Relaxed structures from a DFT study of HCN adsorbed on Al/Sc-terminated Al3Sc(111)

They can include metastable forms and reference structures, such as a clean host or a free molecule. Learned potentials proposed many of the starting structures, and made any amorphous part.

A slab (Al48CHNSc16), relaxed in rev-vdW-DF2 with the first 32 atoms held:
67
Lattice="11.5808 0 0 -5.7904 10.0292 0 0 0 22.5" pbc="T T F"
Sc 0 0 6
Al 2.895 0 6
Sc 5.79 0 6
Al 8.686 0 6
Al -1.448 2.507 6
Al 1.448 2.507 6
Al 4.343 2.507 6
Al 7.238 2.507 6
Sc -2.895 5.015 6
Al 0 5.015 6
Sc 2.895 5.015 6
Al 5.79 5.015 6
Al -4.343 7.522 6
Al -1.448 7.522 6
Al 1.448 7.522 6
Al 4.343 7.522 6
Al 1.448 0.836 8.364
Al 4.343 0.836 8.364
Al 7.238 0.836 8.364
Al 10.133 0.836 8.364
Sc 0 3.343 8.364
Al 2.895 3.343 8.364
Sc 5.79 3.343 8.364
Al 8.686 3.343 8.364
Al -1.448 5.85 8.364
Al 1.448 5.85 8.364
Al 4.343 5.85 8.364
Al 7.238 5.85 8.364
Sc -2.895 8.358 8.364
Al 0 8.358 8.364
Sc 2.895 8.358 8.364
Al 5.79 8.358 8.364
Sc 2.908 1.667 10.688
Sc 8.676 1.698 10.722
Al 7.23 4.178 10.734
Al -2.897 6.689 10.739
Sc -0.021 6.666 10.734
Al 2.88 6.667 10.716
Al 4.327 9.231 10.696
Al 0.015 1.671 10.829
Al 5.784 1.707 10.767
Al -1.385 4.138 10.761
Al 1.45 4.159 10.827
Al 4.385 4.175 10.815
Sc 5.784 6.714 10.778
Al -4.317 9.185 10.778
Al -1.484 9.171 10.755
Al 1.468 9.172 10.797
Sc 5.728 0.005 13.046
Sc -2.83 4.949 13.018
Al 3.824 7.763 13
Al 4.326 2.512 13.213
Sc 3.026 5.138 13.178
Sc 5.728 9.742 13.174
Al -2.93 10.005 13.197
Al 8.565 0.119 13.29
Al -1.383 2.459 13.259
Al 1.454 2.478 13.284
Al 7.217 2.492 13.265
Al 5.916 4.847 13.312
Al 0.043 4.929 13.274
Al -4.169 7.397 13.275
Al -1.477 7.508 13.289
Al 1.234 7.522 13.337
N 5.579 7.689 13.786
C 4.867 6.417 14.157
H 4.65 6.379 15.244

A slab (Al48CHNSc16), relaxed in rev-vdW-DF2 with the first 32 atoms held:
67
Lattice="11.5808 0 0 -5.7904 10.0292 0 0 0 22.5" pbc="T T F"
Sc 0 0 6
Al 2.895 0 6
Sc 5.79 0 6
Al 8.686 0 6
Al -1.448 2.507 6
Al 1.448 2.507 6
Al 4.343 2.507 6
Al 7.238 2.507 6
Sc -2.895 5.015 6
Al 0 5.015 6
Sc 2.895 5.015 6
Al 5.79 5.015 6
Al -4.343 7.522 6
Al -1.448 7.522 6
Al 1.448 7.522 6
Al 4.343 7.522 6
Al 1.448 0.836 8.364
Al 4.343 0.836 8.364
Al 7.238 0.836 8.364
Al 10.133 0.836 8.364
Sc 0 3.343 8.364
Al 2.895 3.343 8.364
Sc 5.79 3.343 8.364
Al 8.686 3.343 8.364
Al -1.448 5.85 8.364
Al 1.448 5.85 8.364
Al 4.343 5.85 8.364
Al 7.238 5.85 8.364
Sc -2.895 8.358 8.364
Al 0 8.358 8.364
Sc 2.895 8.358 8.364
Al 5.79 8.358 8.364
Al 5.779 1.677 10.676
Sc 8.701 1.663 10.681
Al 7.199 4.166 10.729
Sc 0.001 6.683 10.73
Al 0.007 1.703 10.761
Sc 2.899 1.665 10.752
Al -1.45 4.186 10.78
Al 1.402 4.16 10.771
Al 4.357 4.169 10.782
Al -2.888 6.711 10.8
Al 2.883 6.739 10.763
Sc 5.791 6.68 10.758
Al -4.313 9.17 10.767
Al -1.461 9.174 10.813
Al 1.434 9.195 10.789
Al 4.319 9.171 10.763
Sc 0.014 0.004 13.045
Al 7.554 2.379 12.999
Sc 2.783 5.092 13.04
Sc 5.776 0.287 13.232
Al -1.324 2.529 13.212
Sc 8.527 4.947 13.154
Al -4.323 7.554 13.229
Al 2.946 9.946 13.177
Al -2.926 9.992 13.206
Al 1.416 2.555 13.313
Al 4.185 2.688 13.266
Al -0.097 5.05 13.305
Al 5.599 5.128 13.3
Al -1.487 7.562 13.327
Al 1.38 7.62 13.306
Al 4.268 7.552 13.3
N 5.933 2.259 14.034
C 6.581 3.587 14.285
H 6.866 3.717 15.345

A slab (Al48CHNSc16), relaxed in rev-vdW-DF2 with the first 32 atoms held:
67
Lattice="11.5808 0 0 -5.7904 10.0292 0 0 0 22.5" pbc="T T F"
Sc 0 0 6
Al 2.895 0 6
Sc 5.79 0 6
Al 8.686 0 6
Al -1.448 2.507 6
Al 1.448 2.507 6
Al 4.343 2.507 6
Al 7.238 2.507 6
Sc -2.895 5.015 6
Al 0 5.015 6
Sc 2.895 5.015 6
Al 5.79 5.015 6
Al -4.343 7.522 6
Al -1.448 7.522 6
Al 1.448 7.522 6
Al 4.343 7.522 6
Al 1.448 0.836 8.364
Al 4.343 0.836 8.364
Al 7.238 0.836 8.364
Al 10.133 0.836 8.364
Sc 0 3.343 8.364
Al 2.895 3.343 8.364
Sc 5.79 3.343 8.364
Al 8.686 3.343 8.364
Al -1.448 5.85 8.364
Al 1.448 5.85 8.364
Al 4.343 5.85 8.364
Al 7.238 5.85 8.364
Sc -2.895 8.358 8.364
Al 0 8.358 8.364
Sc 2.895 8.358 8.364
Al 5.79 8.358 8.364
Al 0.036 1.661 10.691
Sc 2.917 1.671 10.718
Al 5.787 1.687 10.739
Al -1.47 4.202 10.716
Sc -0.011 6.716 10.735
Sc 5.774 6.675 10.682
Al 1.445 9.194 10.742
Sc 8.713 1.66 10.806
Al 7.2 4.147 10.815
Al 1.41 4.173 10.801
Al 4.37 4.166 10.763
Al -2.92 6.69 10.816
Al 2.887 6.729 10.757
Al -4.362 9.185 10.813
Al -1.529 9.159 10.763
Al 4.319 9.166 10.775
Al -0.984 2.844 13.002
Sc 2.922 5.061 13.039
Sc -0.102 10.004 13.02
Sc 11.357 0.193 13.154
Sc 8.712 4.842 13.17
Al 5.783 5.047 13.208
Al 4.338 7.551 13.198
Al 1.607 2.533 13.296
Al 4.324 2.533 13.267
Al 7.005 2.491 13.316
Al 0.096 5.21 13.34
Al -1.56 7.521 13.278
Al 7.199 7.54 13.271
Al 1.445 7.553 13.297
Al 2.684 9.931 13.281
Al -2.99 9.991 13.253
N 9.631 1.358 13.734
C 8.894 2.612 14.144
H 8.961 2.772 15.239

A slab (Al48CHNSc16), relaxed in rev-vdW-DF2 with the first 32 atoms held:
67
Lattice="11.5808 0 0 -5.7904 10.0292 0 0 0 22.5" pbc="T T F"
Sc 0 0 6
Al 2.895 0 6
Sc 5.79 0 6
Al 8.686 0 6
Al -1.448 2.507 6
Al 1.448 2.507 6
Al 4.343 2.507 6
Al 7.238 2.507 6
Sc -2.895 5.015 6
Al 0 5.015 6
Sc 2.895 5.015 6
Al 5.79 5.015 6
Al -4.343 7.522 6
Al -1.448 7.522 6
Al 1.448 7.522 6
Al 4.343 7.522 6
Al 1.448 0.836 8.364
Al 4.343 0.836 8.364
Al 7.238 0.836 8.364
Al 10.133 0.836 8.364
Sc 0 3.343 8.364
Al 2.895 3.343 8.364
Sc 5.79 3.343 8.364
Al 8.686 3.343 8.364
Al -1.448 5.85 8.364
Al 1.448 5.85 8.364
Al 4.343 5.85 8.364
Al 7.238 5.85 8.364
Sc -2.895 8.358 8.364
Al 0 8.358 8.364
Sc 2.895 8.358 8.364
Al 5.79 8.358 8.364
Sc 8.681 1.687 10.749
Al 4.364 4.164 10.726
Al 7.232 4.177 10.676
Sc -0.002 6.694 10.731
Sc 5.786 6.713 10.681
Al -0.003 1.717 10.772
Sc 2.894 1.689 10.758
Al 5.788 1.704 10.784
Al -1.433 4.191 10.805
Al 1.419 4.182 10.8
Al -2.893 6.683 10.795
Al 2.887 6.694 10.781
Al -4.315 9.195 10.759
Al -1.495 9.164 10.768
Al 1.481 9.17 10.771
Al 4.306 9.192 10.763
Sc 11.565 0.018 13.048
Al 5.738 5.349 12.995
Sc -0.01 9.902 13.044
Sc 3.026 4.917 13.149
Al -1.402 2.512 13.197
Al 1.402 2.516 13.237
Sc 8.446 4.866 13.229
Al -4.301 7.619 13.182
Al 4.264 7.633 13.222
Al 4.33 2.295 13.303
Al 7.171 2.295 13.265
Al -0.016 4.963 13.321
Al -1.491 7.422 13.32
Al 1.454 7.436 13.309
Al -2.882 9.955 13.307
Al 2.857 9.98 13.3
N 6.658 4.02 14.038
C 5.181 3.912 14.288
H 4.927 4.086 15.349

A slab (Al48CHNSc16), relaxed in rev-vdW-DF2 with the first 32 atoms held:
67
Lattice="11.5808 0 0 -5.7904 10.0292 0 0 0 22.5" pbc="T T F"
Sc 0 0 6
Al 2.895 0 6
Sc 5.79 0 6
Al 8.686 0 6
Al -1.448 2.507 6
Al 1.448 2.507 6
Al 4.343 2.507 6
Al 7.238 2.507 6
Sc -2.895 5.015 6
Al 0 5.015 6
Sc 2.895 5.015 6
Al 5.79 5.015 6
Al -4.343 7.522 6
Al -1.448 7.522 6
Al 1.448 7.522 6
Al 4.343 7.522 6
Al 1.448 0.836 8.364
Al 4.343 0.836 8.364
Al 7.238 0.836 8.364
Al 10.133 0.836 8.364
Sc 0 3.343 8.364
Al 2.895 3.343 8.364
Sc 5.79 3.343 8.364
Al 8.686 3.343 8.364
Al -1.448 5.85 8.364
Al 1.448 5.85 8.364
Al 4.343 5.85 8.364
Al 7.238 5.85 8.364
Sc -2.895 8.358 8.364
Al 0 8.358 8.364
Sc 2.895 8.358 8.364
Al 5.79 8.358 8.364
Al -0.014 1.685 10.744
Al 5.8 1.688 10.75
Sc 8.686 1.673 10.721
Al -1.459 4.165 10.742
Al 4.353 4.181 10.744
Sc -0.004 6.688 10.748
Sc 5.795 6.689 10.717
Al 1.469 9.187 10.746
Sc 2.894 1.689 10.771
Al 1.387 4.153 10.791
Al 7.187 4.158 10.772
Al -2.901 6.721 10.764
Al 2.897 6.697 10.758
Al -4.32 9.189 10.76
Al -1.481 9.18 10.776
Al 4.3 9.16 10.766
Sc 5.779 10.011 13.04
Al 4.5 2.504 13.137
Sc 2.855 4.959 13.086
Sc 8.659 5.013 13.053
Sc 0.03 10.015 13.058
Al -1.41 2.52 13.187
Al 5.789 4.988 13.231
Al -0.138 5.162 13.24
Al -1.518 7.563 13.237
Al 1.541 7.579 13.161
Al 2.907 10.009 13.248
Al 1.484 2.352 13.31
Al 7.258 2.5 13.264
Al -4.345 7.529 13.267
Al 4.33 7.516 13.257
Al -2.898 9.977 13.26
N 1.831 3.678 14.599
C 1.116 4.772 14.77
H 1.113 5.279 15.754
